Relaxed structures from a DFT study of these cases:
- an O vacancy with added 2 F near the interface of amorphous Al2O3 on amorphous InGaZnO4
- an O vacancy near the interface of amorphous Al2O3 on amorphous InGaZnO4

They can include metastable forms and reference structures, such as a clean host or a free molecule. Learned potentials proposed many of the starting structures, and made any amorphous part.

A periodic cell (Al52F2Ga20In20O157Zn20), relaxed in HSE06:
271
Lattice="11 0 0 0 11 0 0 0 25.6374" pbc="T T T"
O 7.569 9.467 0.242
O 0.243 9.896 0.225
Ga 8.261 3.736 0.297
Zn 6.829 0.227 0.546
In 2.574 3.956 0.497
O 5.687 7.185 0.619
Zn 3.574 0.527 0.658
O 8.973 5.314 1.035
Ga 5.681 5.311 1.09
In 10.948 6.116 1.13
In 3.572 7.524 1.054
O 1.377 7.689 1.087
In 9.395 9.059 1.105
O 5.872 3.234 1.169
O 3.827 5.407 1.292
O 3.35 9.743 1.527
O 3.065 2.209 1.598
O 9.034 2.673 1.607
Zn 10.949 2.862 1.612
O 0.387 0.94 1.712
Zn 1.477 9.623 1.792
O 5.616 0.318 2.098
O 0.9 4.445 2.182
Ga 5.843 2.064 2.54
O 9.71 7.479 2.541
O 8.89 10.448 2.655
O 6.413 5.581 2.873
Zn 8.467 5.732 2.898
Ga 10.456 0.269 3.129
O 4.397 7.723 3.078
Ga 2.929 1.99 3.397
In 4.431 9.894 3.35
Zn 8.836 2.793 3.535
O 0.499 9.686 3.499
O 1.178 6.691 3.698
O 7.165 1.884 3.815
O 4.668 2.647 3.872
Ga 1.41 4.834 3.947
O 3.017 0.298 4.046
Zn 5.087 4.655 4.046
Ga 10.839 7.925 3.95
O 9.242 4.514 4.248
O 1.737 2.959 4.347
Zn 2.989 7.106 4.276
In 6.12 7.366 4.315
O 6.202 9.436 4.321
O 10.113 1.471 4.448
In 7.664 10.882 4.421
O 3.277 5.16 4.566
Zn 1.756 10.132 4.976
O 7.966 6.951 5.117
O 3.115 8.796 5.177
Ga 5.779 2.312 5.497
O 6.265 4.106 5.54
Zn 0.132 2.769 5.606
O 10.756 8.056 5.749
O 0.856 4.798 5.826
O 8.931 10.125 5.896
In 8.252 5.013 5.968
O 6.697 0.855 6.084
O 5.203 6.796 6.168
In 2.809 3.933 6.298
O 4.173 2.227 6.542
Zn 0.381 6.444 6.67
In 8.809 8.186 6.727
O 1.063 10.658 6.73
In 4.022 8.26 6.96
In 9.993 0.384 7.133
Zn 2.801 0.852 7.111
O 1.505 2.455 7.132
O 9.733 2.5 7.12
O 9.516 6.221 7.373
O 4.305 10.348 7.391
Zn 5.673 5.393 7.516
O 1.909 7.528 7.598
O 7.47 4.486 7.849
Ga 1.014 9.136 7.793
In 6.492 10.773 7.82
O 4.008 4.435 7.931
O 7.133 8.744 7.955
Ga 4.444 2.688 8.476
O 10.302 8.951 8.457
O 8.427 0.385 8.559
In 8.071 2.597 8.602
O 6.085 1.862 8.663
In 0.221 3.006 8.71
Zn 8.712 5.509 9.038
O 3.347 1.18 9.127
O 4.284 8.256 9.072
O 10.953 0.941 9.217
O 2.06 9.688 9.31
Ga 3.948 10.161 9.254
O 5.963 6.042 9.488
Zn 2.409 7.548 9.595
O 9.526 3.808 9.694
In 6.338 8.077 9.77
Zn 1.623 0.44 9.992
O 1.616 3.821 9.963
O 5.694 10.35 9.971
Ga 10.177 8.078 10.085
O 8.592 7.103 10.23
O 4.55 3.382 10.357
O 0.613 7.006 10.442
In 9.406 0.311 10.498
Zn 6.049 1.342 10.591
Ga 4.769 5.211 10.58
O 7.95 1.818 10.703
O 3.265 6.349 10.861
Ga 2.876 2.877 11.009
O 9.873 9.455 11.356
In 1.246 5.293 11.48
O 2.123 1.325 11.598
O 3.413 9.286 11.854
In 9.047 3.058 11.976
Zn 8.479 6.425 12.036
O 5.913 8.313 12.067
O 7.771 4.696 12.157
Ga 4.197 7.419 12.16
O 5.209 1.133 12.274
O 10.23 1.234 12.271
O 5.254 5.765 12.343
Zn 5.084 10.235 12.308
O 2.667 4.057 12.377
O 10.659 4.301 12.445
Ga 0.94 1.307 12.982
Ga 9.917 9.044 13.19
Al 6.494 4.928 13.289
O 8.431 7.86 13.319
Ga 2.29 9.144 13.329
O 0.555 8.191 13.461
O 7.878 1.906 13.584
O 3.151 7.425 13.628
Ga 6.054 1.901 13.686
O 5.494 3.631 13.833
Zn 3.681 4.39 13.875
Ga 6.716 8.399 13.868
O 1.403 10.76 13.856
O 6.297 10.168 14.094
Al 0.012 4.231 14.211
O 0.773 2.564 14.282
O 1.292 5.474 14.27
F 9.695 5.709 14.264
O 7.092 5.759 14.747
O 9.548 10.041 14.665
Al 0.705 7.061 14.838
In 9.188 1.073 14.934
F 9.423 3.466 14.877
O 3.105 9.376 15.101
O 5.579 7.698 15.267
O 5.334 1.452 15.39
O 3.978 5.759 15.373
Al 3.615 7.638 15.399
Al 8.702 6.474 15.591
Al 1.883 10.517 15.611
O 2.967 3.475 15.693
Al 6.152 10.914 15.69
O 10.281 7.397 15.812
Al 5.658 5.815 15.892
Al 2.248 5.18 15.977
Al 1.25 2.532 16.066
O 1.962 7.049 16.064
O 8.068 8.207 16.13
O 0.429 4.213 16.184
Al 9.772 9.043 16.241
O 7.778 0.276 16.313
O 2.206 1.079 16.257
Al 4.524 2.79 16.348
O 0.451 9.784 16.377
O 10.449 1.843 16.526
O 5.681 4.135 16.651
Al 9.705 3.552 16.752
O 8.761 5.141 16.831
O 5.501 9.783 16.826
Al 6.472 8.227 16.921
O 7.994 2.816 17.247
O 3.969 7.735 17.326
O 6.51 6.401 17.376
Al 7.221 4.392 17.498
O 2.701 10.249 17.706
Al 7.811 1.183 17.831
O 2.406 5.216 17.773
O 4.221 2.026 17.898
Al 4.154 9.376 17.859
O 1.442 2.601 18.042
Al 2.588 1.118 18.121
Al 0.97 9.643 18.056
Al 2.61 6.922 18.182
O 10.04 9.13 18.391
O 10.187 3.535 18.534
Al 1.074 4.337 18.595
O 1.281 8.017 18.585
O 6.391 0.565 18.652
Al 10.809 1.81 18.675
O 6.738 8.524 18.688
O 0.784 0.224 18.84
O 9.244 0.854 18.794
O 0.016 5.758 18.833
Al 7.146 6.789 19.097
O 7.453 4.776 19.235
Al 10.619 7.452 19.215
Al 9.379 5.064 19.285
O 8.883 6.842 19.301
Al 5.053 1.564 19.453
O 4.513 9.387 19.625
Al 9.424 10.308 19.617
O 3.379 6.765 19.837
Al 6.329 9.983 19.789
O 3.295 0.939 19.851
O 1.808 4.266 20.293
O 5.894 6.398 20.307
O 5.954 2.845 20.415
O 0.4 1.934 20.454
O 7.946 10.192 20.487
Al 0.915 0.209 20.715
Al 4.772 7.773 20.679
Al 6.088 4.651 20.774
O 2.034 9.789 20.828
O 5.508 0.402 20.873
Al 3.711 10.521 20.913
O 9.726 4.722 20.971
Al 2.889 5.514 20.97
O 0.04 7.49 20.952
O 10.403 10.339 21.043
O 6.145 8.801 21.414
Al 1.267 3.034 21.455
O 4.303 4.598 21.585
Al 1.613 8.184 21.724
Al 6.552 1.697 21.795
Al 0.011 5.81 21.811
O 3.565 8.216 21.967
O 1.773 6.303 22.092
Al 7.541 9.622 22.108
O 8.221 2.36 22.229
O 7.143 4.883 22.274
Al 8.819 4.211 22.407
O 0.946 0.463 22.521
O 2.65 2.464 22.48
O 0.425 4.007 22.626
O 3.804 10.932 22.718
Al 4.09 3.409 22.892
Al 10.555 10.23 22.85
O 6.941 0.114 22.966
O 9.006 9.081 22.963
O 5.577 2.47 23.079
O 9.75 5.962 23.088
O 0.712 8.843 23.244
Al 2.418 0.859 23.293
O 4.993 6.441 23.575
Al 4.112 7.907 23.597
Al 6.543 5.771 23.701
Al 5.298 10.827 23.664
Al 8.677 1.727 23.84
Al 9.245 7.481 23.763
O 9.949 0.515 24.152
O 9.284 3.545 24.173
O 7.546 7.176 24.172
O 5.342 9.13 24.212
Al 0.076 3.912 24.315
O 4.03 3.508 24.66
O 2.802 8.047 24.73
O 2.123 0.527 24.953
Al 5.688 2.682 24.979
Al 1.015 8.389 24.988
O 5.147 0.846 25.107
O 7.47 1.959 25.137
O 6.665 4.611 25.075
O 0.988 5.102 25.21
O 10.231 7.67 25.227
Al 6.538 8.234 25.182
O 0.513 2.542 25.315
Al 0.415 0.722 25.486
